Relaxed structures from a DFT study of interstitial H in amorphous In-Ga-Zn oxide (In:Ga:Zn = 5:1:6)

They can include metastable forms and reference structures, such as a clean host or a free molecule. Learned potentials proposed many of the starting structures, and made any amorphous part.

A periodic cell (Ga6HIn30O90Zn36, charge +1), relaxed in r2SCAN:
163
Lattice="12.7451 0 0 0 12.7451 0 0 0 12.7451" pbc="T T T"
O 6.782 4.502 0.172
Ga 2.948 5.114 0.2
O 8.958 12.527 0.18
O 10.501 6.236 0.281
O 1.155 11.508 0.285
O 3.727 3.471 0.545
O 4.124 6.46 0.547
O 4.804 11.008 0.5
O 9.372 8.928 0.559
Zn 11.303 9.249 0.797
O 1.238 1.695 0.875
Zn 8.593 4.007 0.856
O 1.36 5.636 1.029
Zn 12.474 2.879 1.12
Zn 2.997 11.609 1.093
Zn 12.414 12.531 1.109
Zn 8.963 10.854 1.235
O 10.978 11.111 1.339
In 5.766 3.092 1.437
O 2.611 9.45 1.485
In 9.122 7.019 1.634
O 7.09 7.084 1.735
In 9.354 1.266 1.835
Zn 3.319 7.616 1.814
In 5.694 9.591 1.904
O 11.465 1.264 2.045
In 2.63 2.266 2.236
O 7.692 2.558 2.161
O 9.091 4.975 2.42
O 12.2 8.697 2.441
O 7.676 10.052 2.481
O 2.948 12.647 2.804
O 4.616 2.126 2.87
O 12.267 3.886 2.86
O 2.81 4.23 3.058
O 4.826 8.051 3.113
In 1.282 9.413 3.079
In 1.084 5.408 3.228
O 0.384 11.403 3.172
O 9.072 12.36 3.198
O 2.045 7.324 3.338
O 5.909 4.62 3.386
Zn 6.231 6.627 3.423
O 5.331 11.011 3.535
In 11.02 11.442 3.452
Zn 10.636 4.908 3.585
O 9.646 7.529 3.583
In 4.832 0.297 3.717
Zn 7.331 11.479 3.844
In 7.889 3.696 3.925
Ga 11.365 8.105 3.926
O 1.305 1.718 4.024
In 11.824 2.123 4.028
O 9.689 2.399 3.966
Zn 8.416 9.038 4.031
Ga 1.518 12.588 3.966
O 11.98 6.261 4.111
Ga 4.23 4.358 4.23
O 6.791 0.505 4.558
O 10.324 9.826 4.557
O 2.575 9.809 4.709
In 3.508 7.792 4.838
O 11.214 0.203 4.913
Zn 9.171 0.776 4.871
O 7.265 7.494 4.897
O 9.245 4.856 5.168
Zn 4.454 10.54 5.221
O 4.237 5.902 5.345
Zn 8.957 6.716 5.41
O 12.505 8.559 5.395
O 1.448 4.967 5.457
O 7.591 10.225 5.488
O 3.856 3.123 5.594
O 1.332 12.147 5.768
O 4.291 12.486 5.797
In 1.753 2.913 5.88
O 7.075 3.07 5.931
O 12.456 2.416 6.145
In 0.092 6.496 6.056
Zn 6.58 8.561 6.319
O 4.659 8.941 6.293
Zn 12.435 0.315 6.377
In 6.282 0.741 6.516
O 1.951 7.533 6.538
In 1.414 9.688 6.454
In 10.827 9.46 6.573
O 8.64 0.302 6.698
Zn 5.455 3.598 6.746
Zn 8.565 4.013 6.768
O 10.098 7.527 6.757
Ga 8.15 11.206 6.909
Ga 2.801 12.447 6.917
In 2.966 5.707 7.094
O 11.926 5.395 7.531
O 2.222 1.357 7.562
Zn 11.706 3.48 7.608
O 12.471 10.189 7.585
O 2.734 10.787 7.731
O 6.579 11.711 7.718
O 9.538 10.532 7.848
O 5.224 1.804 7.892
O 9.755 2.971 7.885
O 4.536 4.606 8.06
O 11.839 0.255 8.182
O 1.873 4.169 8.201
In 9.883 0.928 8.284
O 8.311 5.501 8.256
O 6.508 8.45 8.297
Zn 4.462 8.734 8.29
In 10.372 6.305 8.488
H 0.353 9.157 8.648
In 3.404 2.767 8.719
O 3.459 7.102 8.867
Zn 0.727 1.228 9.013
Zn 12.319 11.352 9.193
O 12.222 2.777 9.409
In 7.134 6.845 9.39
Zn 8.81 3.88 9.464
O 0.787 8.999 9.524
Zn 5.968 1.563 9.627
Zn 9.552 9.747 9.638
In 6.38 10.894 9.595
Zn 2.481 10.565 9.721
Zn 4.175 5.44 9.8
O 4.513 10.079 9.819
O 10.335 7.902 9.869
O 1.266 12.137 9.882
O 7.496 2.747 10.186
In 0.888 4.184 10.201
O 10.219 4.901 10.219
O 9.681 0.895 10.328
In 1.969 7.368 10.318
O 1.989 2.251 10.412
O 4.704 2.918 10.393
O 0.233 6.215 10.497
O 11.097 10.649 10.545
O 5.822 5.782 10.626
O 7.984 10.172 10.592
O 6.382 12.725 10.625
Zn 11.898 8.774 10.666
O 2.672 5.269 11.07
In 11.028 2.551 11.195
Zn 6.247 3.894 11.15
Zn 9.733 6.453 11.296
O 7.931 7.112 11.33
O 2.64 9.092 11.315
Zn 10.509 12.178 11.615
In 1.359 0.476 11.741
In 7.973 1.196 11.67
Zn 3.583 2.248 11.798
Zn 4.45 9.59 11.795
O 11.976 0.726 11.917
Zn 7.874 8.968 12.055
O 12.407 3.873 12.151
O 3.4 0.391 12.275
Zn 5.289 12.67 12.349
O 12.613 8.345 12.397
In 12.479 6.058 12.56
O 5.964 8.722 12.618
O 6.177 1.6 12.733
O 9.453 2.567 12.657
In 6.148 6.565 12.682
Zn 1.358 9.594 12.694

A periodic cell (Ga6HIn30O90Zn36, charge +1), relaxed in HSE06:
163
Lattice="12.7451 0 0 0 12.7451 0 0 0 12.7451" pbc="T T T"
O 6.767 4.497 0.181
Ga 2.951 5.119 0.202
O 8.965 12.54 0.18
O 10.521 6.282 0.277
O 1.158 11.515 0.287
O 3.733 3.48 0.549
O 4.804 11.013 0.496
O 4.127 6.459 0.554
O 9.358 8.933 0.565
Zn 11.292 9.235 0.826
O 1.259 1.713 0.867
Zn 8.578 3.999 0.857
O 1.356 5.631 1.027
Zn 12.487 2.881 1.124
Zn 2.999 11.623 1.096
Zn 12.394 12.517 1.104
Zn 8.966 10.86 1.241
In 5.773 3.082 1.441
O 10.97 11.104 1.378
O 2.604 9.451 1.486
In 9.131 7.016 1.635
O 7.109 7.057 1.715
In 9.357 1.265 1.844
Zn 3.328 7.623 1.819
In 5.689 9.614 1.906
O 11.461 1.268 2.04
In 2.636 2.269 2.232
O 7.702 2.561 2.171
O 9.107 4.978 2.405
O 12.218 8.697 2.461
O 7.663 10.067 2.484
O 4.614 2.093 2.835
O 2.946 12.64 2.821
O 12.28 3.881 2.869
O 2.801 4.218 3.067
O 4.828 8.07 3.109
In 1.292 9.419 3.074
In 1.091 5.408 3.222
O 0.376 11.396 3.183
O 9.069 12.374 3.215
O 2.054 7.317 3.341
O 5.901 4.62 3.381
Zn 6.238 6.637 3.402
O 5.32 11.025 3.531
In 11.015 11.444 3.474
Zn 10.644 4.902 3.581
O 9.666 7.543 3.57
In 4.818 0.299 3.733
In 7.895 3.709 3.922
Ga 11.383 8.097 3.936
Zn 7.323 11.486 3.856
O 1.299 1.717 4.009
In 11.821 2.123 4.017
O 9.696 2.407 3.966
Zn 8.425 9.048 4.027
Ga 1.504 12.589 3.96
O 12 6.252 4.108
Ga 4.228 4.37 4.227
O 6.757 0.498 4.594
O 10.346 9.828 4.574
O 2.546 9.788 4.723
In 3.506 7.782 4.837
O 11.221 0.219 4.903
Zn 9.177 0.792 4.886
O 7.276 7.503 4.872
O 9.253 4.864 5.149
Zn 4.427 10.528 5.203
O 4.221 5.899 5.345
Zn 8.963 6.721 5.394
O 12.488 8.517 5.43
O 1.46 4.951 5.468
O 7.599 10.235 5.491
O 3.851 3.116 5.571
In 1.761 2.899 5.84
O 1.327 12.171 5.761
O 4.274 12.471 5.807
O 7.086 3.117 5.901
In 0.105 6.47 6.05
O 12.471 2.433 6.134
Zn 6.576 8.549 6.302
O 4.654 8.934 6.277
Zn 12.438 0.343 6.37
In 6.238 0.672 6.538
O 1.953 7.511 6.535
In 1.412 9.644 6.472
In 10.83 9.435 6.583
O 8.654 0.297 6.715
Zn 5.452 3.571 6.728
Zn 8.572 4.023 6.754
O 10.048 7.539 6.778
Ga 8.171 11.204 6.91
Ga 2.776 12.441 6.915
In 2.964 5.691 7.095
O 11.903 5.415 7.517
O 2.229 1.363 7.559
Zn 11.721 3.495 7.614
O 12.475 10.166 7.581
O 2.707 10.785 7.725
O 6.601 11.688 7.734
O 9.547 10.514 7.839
O 5.237 1.795 7.887
O 9.763 2.975 7.876
O 4.524 4.583 8.046
O 11.837 0.268 8.175
O 1.88 4.191 8.242
In 9.893 0.948 8.283
O 8.306 5.494 8.255
O 6.495 8.37 8.271
Zn 4.49 8.705 8.291
In 10.357 6.315 8.485
In 3.396 2.768 8.713
H 0.351 9.16 8.655
O 3.447 7.092 8.864
Zn 0.729 1.237 9.022
Zn 12.322 11.357 9.173
O 12.221 2.79 9.425
In 7.128 6.811 9.392
Zn 8.823 3.882 9.455
O 0.786 8.992 9.524
Zn 5.982 1.592 9.632
Zn 9.545 9.747 9.635
In 6.375 10.925 9.619
Zn 2.482 10.563 9.713
Zn 4.167 5.431 9.79
O 4.531 10.077 9.814
O 10.342 7.907 9.863
O 1.264 12.142 9.889
O 7.504 2.762 10.204
In 0.892 4.187 10.217
O 10.212 4.932 10.204
O 9.683 0.92 10.319
In 1.972 7.368 10.309
O 1.98 2.251 10.414
O 4.688 2.913 10.383
O 0.258 6.215 10.521
O 11.09 10.662 10.527
O 6.392 0 10.628
O 5.81 5.776 10.629
O 7.958 10.141 10.574
Zn 11.896 8.789 10.669
O 2.675 5.268 11.079
In 11.046 2.539 11.211
Zn 6.231 3.891 11.16
Zn 9.739 6.475 11.293
O 7.918 7.096 11.319
O 2.643 9.085 11.302
Zn 10.503 12.194 11.59
In 1.363 0.468 11.748
In 7.985 1.215 11.678
Zn 3.558 2.266 11.798
Zn 4.453 9.585 11.795
O 11.984 0.722 11.917
Zn 7.861 8.946 12.051
O 12.398 3.879 12.152
O 3.398 0.402 12.269
Zn 5.286 12.69 12.349
O 12.606 8.366 12.402
In 12.485 6.066 12.562
O 5.954 8.714 12.642
O 6.199 1.605 12.738
O 9.463 2.568 12.658
In 6.142 6.559 12.684
Zn 1.366 9.597 12.686

A periodic cell (Ga6HIn30O90Zn36, charge -1), relaxed in r2SCAN:
163
Lattice="12.7451 0 0 0 12.7451 0 0 0 12.7451" pbc="T T T"
O 6.196 1.566 0.038
Zn 1.324 9.617 0.021
O 6.769 4.507 0.177
Ga 2.962 5.18 0.22
O 8.998 12.519 0.167
O 10.569 6.321 0.276
O 1.129 11.559 0.285
O 4.759 11.002 0.535
O 3.743 3.526 0.563
O 4.135 6.523 0.593
O 9.374 8.963 0.581
Zn 11.32 9.255 0.737
O 1.269 1.766 0.849
Zn 8.575 4.003 0.855
Zn 12.495 2.917 1.147
O 1.396 5.755 1.066
Zn 2.947 11.593 1.138
Zn 12.372 12.555 1.085
Zn 8.977 10.873 1.233
In 5.767 3.093 1.445
O 10.996 11.107 1.359
In 9.131 7.023 1.59
O 2.493 9.502 1.616
O 7.097 7.095 1.725
In 9.377 1.279 1.847
Zn 3.239 7.674 1.838
In 5.686 9.613 1.927
O 11.493 1.274 2.09
In 2.638 2.316 2.238
O 7.683 2.561 2.185
O 9.101 4.984 2.397
O 12.229 8.653 2.374
O 7.662 10.096 2.482
O 2.959 12.69 2.799
O 4.617 2.153 2.899
O 12.267 3.911 2.874
O 2.812 4.28 3.068
O 4.787 8.085 3.101
O 0.388 11.423 3.226
O 9.073 12.373 3.198
In 1.072 5.438 3.28
In 1.219 9.407 3.31
O 5.9 4.639 3.38
Zn 6.181 6.649 3.384
O 2.052 7.333 3.418
O 9.638 7.54 3.536
In 11.023 11.45 3.46
Zn 10.64 4.912 3.577
O 5.308 11.022 3.586
In 4.834 0.317 3.744
In 7.873 3.693 3.933
Ga 11.368 8.1 3.87
Zn 7.32 11.499 3.866
Ga 1.512 12.669 3.938
O 1.305 1.802 3.962
O 9.688 2.404 3.978
Zn 8.44 9.078 4.022
In 11.828 2.132 4.1
Ga 4.228 4.388 4.244
O 11.955 6.265 4.165
O 10.345 9.811 4.537
O 6.804 0.535 4.573
O 7.192 7.564 4.804
O 11.202 0.192 4.947
Zn 9.172 0.778 4.882
In 3.53 7.834 4.89
O 2.536 9.799 4.936
O 9.212 4.876 5.139
Zn 8.856 6.717 5.275
O 12.6 8.602 5.253
Zn 4.386 10.567 5.286
O 4.269 5.929 5.354
O 1.457 4.997 5.506
O 7.625 10.261 5.493
O 3.836 3.169 5.618
O 1.433 12.386 5.731
O 4.348 12.531 5.83
In 1.72 2.901 5.882
O 7.097 3.113 5.943
O 12.437 2.527 6.114
In 0.096 6.539 6.128
Zn 6.659 8.587 6.33
O 4.726 8.955 6.335
Zn 12.355 12.524 6.41
In 6.318 0.692 6.555
O 1.994 7.489 6.589
In 10.919 9.382 6.565
O 8.647 0.293 6.707
O 9.576 7.774 6.699
Zn 5.46 3.561 6.764
Zn 8.619 4.037 6.762
In 1.435 9.529 6.852
Ga 8.226 11.177 6.938
Ga 2.825 12.528 6.922
In 3.007 5.676 7.092
O 12.451 10.652 7.213
O 11.657 5.343 7.355
O 2.26 1.439 7.601
Zn 11.67 3.458 7.621
H 11.982 7.867 7.612
O 2.807 10.896 7.759
O 6.645 11.675 7.754
O 5.258 1.794 7.91
O 9.715 2.941 7.891
O 9.643 10.558 7.861
O 4.575 4.6 8.093
O 11.863 0.332 8.202
In 9.902 0.911 8.295
O 1.897 4.251 8.274
O 8.416 5.531 8.337
In 10.352 6.594 8.255
O 6.569 8.452 8.319
Zn 4.544 8.732 8.312
In 3.413 2.805 8.763
O 3.526 7.123 8.872
Zn 0.71 1.285 8.987
Zn 12.403 11.32 9.114
O 0.961 9.142 9.212
O 12.247 2.846 9.424
Zn 8.812 3.865 9.446
In 7.202 6.871 9.436
In 6.4 10.876 9.628
Zn 5.966 1.55 9.661
Zn 9.617 9.766 9.653
Zn 2.455 10.579 9.728
Zn 4.172 5.485 9.827
O 4.533 10.058 9.845
O 10.349 7.872 9.906
O 1.275 12.198 9.879
O 7.484 2.733 10.209
In 0.913 4.235 10.244
In 1.958 7.512 10.2
O 9.666 0.904 10.332
O 2 2.296 10.443
O 4.716 2.912 10.431
Zn 12.087 8.772 10.375
O 10.157 4.609 10.524
O 0.262 6.297 10.458
O 11.176 10.664 10.49
O 5.844 5.808 10.63
O 8.025 10.147 10.586
O 6.37 12.704 10.66
Zn 6.26 3.916 11.142
O 2.686 5.315 11.1
In 11.008 2.705 11.224
Zn 9.803 6.355 11.256
O 7.994 7.078 11.379
O 2.628 9.123 11.389
Zn 10.56 12.232 11.529
In 1.348 0.518 11.736
In 7.985 1.188 11.691
Zn 3.553 2.285 11.832
Zn 4.446 9.587 11.815
O 11.964 0.816 11.93
Zn 7.912 8.955 12.059
O 12.488 3.962 12.193
O 12.6 8.429 12.25
O 3.394 0.419 12.286
Zn 5.26 12.67 12.374
In 12.545 6.172 12.55
O 5.993 8.75 12.611
O 9.454 2.537 12.734
In 6.146 6.586 12.687

A periodic cell (Ga6HIn30O90Zn36, charge -1), relaxed in HSE06:
163
Lattice="12.7451 0 0 0 12.7451 0 0 0 12.7451" pbc="T T T"
O 6.218 1.576 0.036
O 9.466 2.507 0.025
O 6.755 4.492 0.181
Ga 2.974 5.168 0.208
O 9 12.519 0.161
O 10.604 6.372 0.296
O 1.135 11.565 0.279
O 4.776 11.013 0.526
O 3.751 3.517 0.556
O 4.143 6.506 0.586
O 9.366 8.966 0.596
O 1.295 1.762 0.84
Zn 8.563 3.989 0.847
Zn 11.316 9.238 0.769
O 1.409 5.754 1.049
Zn 12.51 2.894 1.143
Zn 2.963 11.63 1.11
Zn 12.359 12.543 1.076
Zn 8.979 10.876 1.238
O 10.992 11.102 1.388
In 5.777 3.084 1.452
In 9.14 7.025 1.597
O 2.519 9.495 1.577
O 7.117 7.064 1.704
Zn 3.257 7.661 1.833
In 9.379 1.279 1.867
In 5.678 9.635 1.932
O 11.494 1.262 2.097
In 2.649 2.319 2.227
O 7.685 2.567 2.207
O 9.114 4.987 2.373
O 12.255 8.698 2.428
O 7.648 10.111 2.487
O 2.959 12.673 2.809
O 4.617 2.11 2.859
O 12.288 3.892 2.862
O 2.821 4.274 3.051
O 4.78 8.102 3.097
In 1.09 5.428 3.236
In 1.269 9.435 3.25
O 0.388 11.419 3.238
O 9.066 12.388 3.22
O 5.886 4.642 3.367
Zn 6.179 6.659 3.356
O 2.053 7.334 3.409
Zn 10.663 4.903 3.537
O 9.668 7.569 3.52
In 11.023 11.461 3.472
O 5.295 11.03 3.589
In 4.818 0.312 3.76
O 1.306 1.806 3.939
In 7.892 3.721 3.928
Ga 11.391 8.105 3.902
Zn 7.312 11.505 3.88
Ga 1.502 12.679 3.923
O 9.695 2.405 3.974
Zn 8.459 9.095 4.026
In 11.826 2.137 4.096
O 11.994 6.252 4.097
Ga 4.226 4.401 4.238
O 6.764 0.529 4.622
O 10.381 9.828 4.558
O 7.198 7.571 4.767
O 11.208 0.21 4.941
Zn 9.174 0.794 4.904
In 3.51 7.817 4.89
O 2.483 9.76 4.944
O 9.27 4.889 5.107
Zn 8.86 6.717 5.225
Zn 4.348 10.539 5.269
O 4.246 5.927 5.357
O 12.512 8.482 5.395
O 1.49 4.962 5.48
O 7.641 10.274 5.5
O 3.839 3.15 5.582
O 1.425 12.435 5.715
In 1.733 2.873 5.843
O 4.314 12.496 5.837
O 7.124 3.242 5.907
O 12.446 2.594 6.09
In 0.12 6.46 6.061
Zn 6.665 8.562 6.314
O 4.719 8.935 6.312
Zn 12.348 12.511 6.402
In 6.251 0.578 6.583
O 1.968 7.451 6.6
In 10.892 9.386 6.6
O 8.651 0.293 6.738
Zn 5.463 3.528 6.732
O 9.51 7.797 6.657
Zn 8.644 4.097 6.752
In 1.399 9.481 6.879
Ga 8.244 11.176 6.948
Ga 2.789 12.509 6.924
In 3.003 5.656 7.095
O 12.457 10.665 7.193
O 11.685 5.437 7.386
O 2.27 1.44 7.595
Zn 11.694 3.525 7.618
O 2.769 10.875 7.743
O 6.651 11.623 7.769
O 5.284 1.782 7.89
O 9.739 2.982 7.878
H 11.785 8.082 7.852
O 9.631 10.544 7.887
O 4.559 4.565 8.073
O 11.854 0.356 8.188
In 10.346 6.712 8.222
In 9.912 0.966 8.292
O 1.899 4.259 8.294
O 6.562 8.362 8.293
Zn 4.574 8.701 8.309
O 8.475 5.559 8.369
In 3.406 2.802 8.754
O 3.518 7.108 8.866
Zn 0.699 1.307 8.985
Zn 12.389 11.336 9.096
O 0.959 9.12 9.202
O 12.241 2.882 9.43
Zn 8.838 3.875 9.445
In 7.215 6.847 9.455
Zn 5.989 1.573 9.651
Zn 9.607 9.763 9.684
Zn 2.443 10.569 9.712
In 6.398 10.898 9.66
Zn 4.176 5.472 9.81
O 4.555 10.051 9.833
O 1.266 12.199 9.875
O 10.308 7.852 9.973
O 7.494 2.739 10.213
In 1.962 7.51 10.181
O 9.669 0.929 10.322
In 0.925 4.233 10.258
O 1.99 2.285 10.433
O 4.705 2.896 10.411
Zn 12.069 8.761 10.379
O 0.292 6.298 10.483
O 11.175 10.672 10.479
O 5.843 5.791 10.622
O 7.989 10.102 10.588
O 10.088 4.548 10.661
O 6.388 12.722 10.654
Zn 6.25 3.9 11.146
O 2.698 5.287 11.097
In 11.017 2.708 11.25
Zn 9.799 6.346 11.285
O 7.969 7.053 11.4
O 2.634 9.119 11.356
Zn 10.555 12.25 11.511
In 1.349 0.51 11.728
In 8.002 1.205 11.699
Zn 3.54 2.287 11.821
Zn 4.45 9.585 11.811
O 11.973 0.82 11.927
Zn 7.894 8.926 12.079
O 12.505 3.962 12.195
O 3.395 0.413 12.264
O 12.599 8.444 12.262
Zn 5.271 12.69 12.367
In 12.557 6.173 12.549
O 5.972 8.735 12.643
In 6.146 6.569 12.688
Zn 1.337 9.625 12.734

A periodic cell (Ga6HIn30O90Zn36, charge +1), relaxed in r2SCAN:
163
Lattice="12.7451 0 0 0 12.7451 0 0 0 12.7451" pbc="T T T"
Zn 1.337 9.632 0
O 6.185 1.563 0.052
O 6.783 4.514 0.135
Ga 2.968 5.154 0.151
O 9.001 12.53 0.179
O 10.55 6.298 0.302
O 1.148 11.554 0.291
O 3.76 3.506 0.521
O 4.791 11.022 0.519
O 4.134 6.49 0.558
O 9.388 8.931 0.594
O 1.269 1.768 0.799
Zn 8.588 4.015 0.832
Zn 11.342 9.208 0.793
O 1.392 5.709 1.005
Zn 12.481 2.902 1.108
Zn 2.987 11.646 1.071
Zn 12.363 12.535 1.053
Zn 8.988 10.862 1.249
In 5.788 3.105 1.43
O 11.011 11.071 1.352
O 2.583 9.458 1.538
In 9.139 7.022 1.653
O 7.105 7.082 1.73
In 9.379 1.256 1.842
Zn 3.292 7.614 1.835
In 5.682 9.613 1.912
O 11.494 1.264 2.044
O 7.715 2.553 2.137
In 2.642 2.299 2.183
O 9.11 4.97 2.401
O 12.251 8.69 2.499
O 7.671 10.049 2.493
O 12.267 3.894 2.835
O 2.98 12.717 2.762
O 4.614 2.232 2.982
O 2.822 4.251 3.006
O 4.831 8.068 3.101
In 1.093 5.41 3.194
In 1.326 9.421 3.197
O 0.43 11.389 3.206
O 9.095 12.313 3.184
O 5.973 4.603 3.311
Zn 6.229 6.626 3.413
O 2.07 7.318 3.421
In 11.057 11.398 3.448
Zn 10.663 4.909 3.551
O 9.688 7.514 3.604
O 5.29 11.008 3.574
In 4.852 0.317 3.71
O 1.297 1.772 3.93
O 9.681 2.35 3.948
In 7.931 3.683 3.902
Zn 7.327 11.457 3.857
Ga 1.528 12.65 3.912
In 11.812 2.112 4.049
Ga 11.421 8.078 3.993
Zn 8.456 9.021 4.017
Ga 4.299 4.253 4.106
O 12.005 6.239 4.131
O 6.81 0.494 4.548
O 10.445 9.761 4.589
O 11.219 0.164 4.903
Zn 9.187 0.724 4.864
O 7.274 7.492 4.881
In 3.594 7.812 4.857
O 2.482 9.711 4.956
O 9.284 4.839 5.155
O 4.33 5.889 5.162
Zn 4.364 10.56 5.265
O 1.419 4.88 5.406
Zn 8.955 6.693 5.399
O 7.675 10.215 5.483
O 12.539 8.37 5.64
O 3.788 3.288 5.679
O 1.422 12.364 5.712
In 1.681 2.74 5.849
O 4.326 12.52 5.804
O 7.108 3.069 5.891
O 12.385 2.522 6.077
In 0.069 6.323 6.111
Zn 6.643 8.577 6.32
O 4.724 8.956 6.309
Zn 12.332 12.515 6.393
In 6.307 0.687 6.522
In 10.822 9.402 6.635
O 8.651 0.277 6.702
In 3.077 5.276 6.745
Zn 5.553 3.57 6.799
Zn 8.581 4.022 6.759
O 2.115 7.337 6.761
O 10.005 7.513 6.812
In 1.35 9.512 6.837
Ga 8.181 11.179 6.935
Ga 2.815 12.467 6.911
O 12.376 10.654 7.223
O 2.27 1.387 7.581
Zn 11.665 3.428 7.604
O 11.901 5.347 7.621
H 2.61 7.381 7.686
O 2.783 10.819 7.734
O 6.596 11.67 7.728
O 5.282 1.819 7.88
O 9.716 2.978 7.916
O 9.538 10.492 7.9
O 4.612 4.639 8.058
O 11.849 0.35 8.177
O 1.927 4.168 8.194
In 9.887 0.939 8.285
O 8.288 5.483 8.265
O 6.587 8.495 8.307
Zn 4.574 8.871 8.317
In 10.346 6.3 8.529
In 3.429 2.768 8.756
O 3.455 7.311 8.862
Zn 0.718 1.268 8.973
O 0.877 9.036 9.111
Zn 12.353 11.354 9.116
O 12.231 2.826 9.416
In 7.138 6.852 9.39
Zn 8.798 3.892 9.495
Zn 6.008 1.569 9.628
In 6.455 10.915 9.643
Zn 4.116 5.607 9.691
Zn 9.583 9.729 9.704
Zn 2.441 10.569 9.709
O 1.265 12.176 9.846
O 10.394 7.915 9.884
O 4.569 10.147 9.854
O 7.487 2.773 10.231
In 0.905 4.237 10.17
O 9.67 0.916 10.327
O 10.19 4.928 10.264
In 1.904 7.518 10.262
O 1.989 2.284 10.412
O 4.721 2.877 10.402
Zn 12.081 8.822 10.419
O 0.236 6.271 10.453
O 11.164 10.668 10.49
O 6.417 0.004 10.645
O 5.764 5.838 10.6
O 8.047 10.221 10.676
O 2.679 5.334 11.027
Zn 6.198 3.957 11.106
In 11.041 2.593 11.193
Zn 9.765 6.525 11.327
O 7.936 7.13 11.325
O 2.599 9.212 11.306
Zn 10.514 12.195 11.541
In 1.351 0.496 11.709
In 7.984 1.22 11.706
Zn 3.558 2.26 11.802
Zn 4.444 9.624 11.795
O 11.969 0.747 11.908
O 12.425 3.925 12.138
Zn 7.879 8.973 12.1
O 3.398 0.394 12.255
O 12.619 8.408 12.281
Zn 5.283 12.671 12.337
In 12.509 6.108 12.521
O 5.959 8.744 12.625
O 9.479 2.58 12.662
In 6.149 6.585 12.678

A periodic cell (Ga6HIn30O90Zn36, charge +1), relaxed in HSE06:
163
Lattice="12.7451 0 0 0 12.7451 0 0 0 12.7451" pbc="T T T"
O 6.21 1.568 0.059
O 6.764 4.507 0.147
Ga 2.97 5.15 0.156
O 9.007 12.546 0.181
O 10.573 6.345 0.294
O 1.153 11.563 0.295
O 3.765 3.507 0.533
O 4.793 11.028 0.512
O 4.134 6.484 0.559
O 9.376 8.937 0.598
O 1.288 1.781 0.802
Zn 8.572 4.007 0.834
Zn 11.333 9.198 0.811
O 1.388 5.697 1.008
Zn 12.495 2.904 1.12
Zn 2.992 11.664 1.073
Zn 12.35 12.53 1.052
Zn 8.991 10.869 1.252
In 5.791 3.094 1.439
O 11.007 11.069 1.383
O 2.58 9.458 1.541
In 9.152 7.02 1.648
O 7.128 7.054 1.706
Zn 3.302 7.62 1.835
In 9.381 1.258 1.854
In 5.675 9.636 1.911
O 11.488 1.267 2.05
In 2.649 2.3 2.19
O 7.723 2.56 2.15
O 9.127 4.974 2.384
O 12.27 8.691 2.508
O 7.656 10.063 2.489
O 2.977 12.709 2.781
O 12.28 3.891 2.85
O 4.615 2.198 2.953
O 2.815 4.241 3.018
O 4.838 8.083 3.096
In 1.099 5.412 3.195
In 1.333 9.425 3.19
O 0.423 11.382 3.224
O 9.09 12.327 3.198
O 5.957 4.604 3.31
Zn 6.244 6.635 3.387
O 2.081 7.313 3.419
Zn 10.673 4.906 3.547
In 11.052 11.407 3.462
O 9.704 7.532 3.585
O 5.283 11.021 3.571
In 4.842 0.316 3.725
O 1.294 1.771 3.925
In 7.939 3.701 3.899
Zn 7.321 11.462 3.866
Ga 1.516 12.652 3.908
O 9.685 2.355 3.953
Ga 11.434 8.081 3.992
Zn 8.453 9.026 4.005
In 11.807 2.113 4.052
Ga 4.29 4.285 4.112
O 12.021 6.244 4.124
O 6.781 0.485 4.591
O 10.463 9.764 4.591
In 3.593 7.808 4.848
O 11.219 0.172 4.902
Zn 9.183 0.738 4.88
O 7.29 7.493 4.86
O 2.466 9.692 4.955
O 9.302 4.85 5.134
O 4.305 5.894 5.181
Zn 4.344 10.548 5.251
O 1.424 4.885 5.417
Zn 8.974 6.702 5.381
O 7.681 10.219 5.482
O 3.776 3.289 5.663
O 12.537 8.353 5.65
O 1.417 12.383 5.707
In 1.682 2.741 5.826
O 4.307 12.502 5.813
O 7.116 3.142 5.858
O 12.396 2.547 6.065
In 0.065 6.314 6.102
Zn 6.636 8.558 6.302
O 4.718 8.947 6.293
Zn 12.328 12.501 6.389
In 6.263 0.607 6.549
In 10.829 9.389 6.626
O 8.66 0.267 6.725
Zn 8.591 4.039 6.743
Zn 5.539 3.542 6.774
In 3.066 5.269 6.76
O 2.109 7.337 6.771
O 10.007 7.514 6.81
In 1.345 9.501 6.837
Ga 8.201 11.17 6.934
Ga 2.793 12.468 6.912
O 12.376 10.64 7.212
O 2.277 1.398 7.575
Zn 11.679 3.444 7.61
O 11.888 5.367 7.608
H 2.597 7.375 7.683
O 2.753 10.824 7.728
O 6.615 11.634 7.742
O 5.3 1.804 7.872
O 9.723 2.983 7.901
O 9.545 10.459 7.881
O 4.593 4.61 8.052
O 11.845 0.355 8.168
O 1.929 4.177 8.221
In 9.898 0.961 8.283
O 8.295 5.485 8.263
O 6.575 8.409 8.279
Zn 4.6 8.828 8.321
In 10.339 6.308 8.523
In 3.422 2.769 8.755
O 3.442 7.296 8.871
Zn 0.717 1.273 8.978
O 0.869 9.04 9.116
Zn 12.354 11.357 9.105
O 12.231 2.836 9.432
In 7.136 6.818 9.395
Zn 8.812 3.892 9.481
Zn 6.024 1.595 9.63
Zn 4.107 5.594 9.694
Zn 9.574 9.729 9.695
Zn 2.433 10.568 9.7
In 6.446 10.942 9.667
O 4.588 10.133 9.845
O 10.397 7.917 9.872
O 1.258 12.182 9.857
O 7.496 2.788 10.246
In 0.913 4.234 10.187
O 10.187 4.949 10.25
In 1.898 7.532 10.248
O 9.674 0.943 10.318
O 1.981 2.278 10.412
O 4.708 2.864 10.393
Zn 12.068 8.835 10.432
O 0.269 6.269 10.48
O 11.15 10.681 10.473
O 6.429 0.021 10.647
O 5.758 5.828 10.602
O 8.019 10.184 10.654
O 2.683 5.299 11.04
Zn 6.184 3.948 11.118
In 11.057 2.586 11.21
Zn 9.77 6.536 11.32
O 7.926 7.11 11.32
O 2.602 9.207 11.294
Zn 10.513 12.214 11.523
In 1.356 0.493 11.717
In 7.996 1.237 11.713
Zn 3.537 2.277 11.804
Zn 4.448 9.619 11.791
O 11.978 0.748 11.911
O 12.419 3.928 12.143
Zn 7.865 8.95 12.097
O 3.397 0.405 12.254
O 12.62 8.426 12.286
Zn 5.283 12.693 12.34
In 12.52 6.111 12.525
O 5.947 8.733 12.646
O 9.488 2.582 12.663
In 6.142 6.576 12.679
Zn 1.349 9.639 12.738
